Relaxed point defects in Zr5PdGe2 (Cmcm)

Each is one defect in a periodic cell, named by the atoms that it adds and removes. Nearby atoms may have rearranged, and its site needn't be the most stable one. Unless it was free, the lattice is the bulk crystal's, which may come from another functional.

One interstitial H atom (Ge8HPd4Zr20), relaxed in r2SCAN with the lattice free:
33
Lattice="0 -8.0604 -0.0042 -7.1208 4.0273 -5.5436 14.2416 0 0" pbc="T T T"
Zr -2.392 -4.024 -5.545
Zr 2.403 -4.024 -5.545
Zr -4.717 0.002 -5.534
Zr 4.729 0.002 -5.534
Pd 0.006 -3.328 -4.151
Ge -4.374 -2.493 -4.155
Ge 4.386 -2.493 -4.155
Ge -2.73 1.542 -4.159
Ge 2.741 1.542 -4.159
Zr 0.006 1.911 -4.158
Zr -5.321 2.977 -4.153
Zr 5.332 2.978 -4.153
Zr 7.127 -2.124 -4.148
Zr -1.768 -1.044 -4.148
Zr 1.78 -1.044 -4.148
Pd 7.127 0.699 -4.13
Zr -2.394 -4.025 -2.768
Zr 2.406 -4.025 -2.768
H 7.127 -4.025 -2.768
Zr 4.712 0.006 -2.766
Zr 9.541 0.006 -2.766
Zr -1.768 -7.005 -1.387
Zr 1.78 -7.005 -1.387
Zr 7.127 -5.925 -1.387
Ge 4.386 -5.556 -1.38
Ge 9.867 -5.556 -1.38
Pd 0.006 -4.721 -1.384
Zr 5.332 -2.966 -1.378
Zr 8.921 -2.966 -1.378
Zr 0.006 -1.9 -1.373
Ge 2.741 -1.531 -1.372
Ge 11.512 -1.531 -1.372
Pd 7.127 -0.688 -1.401
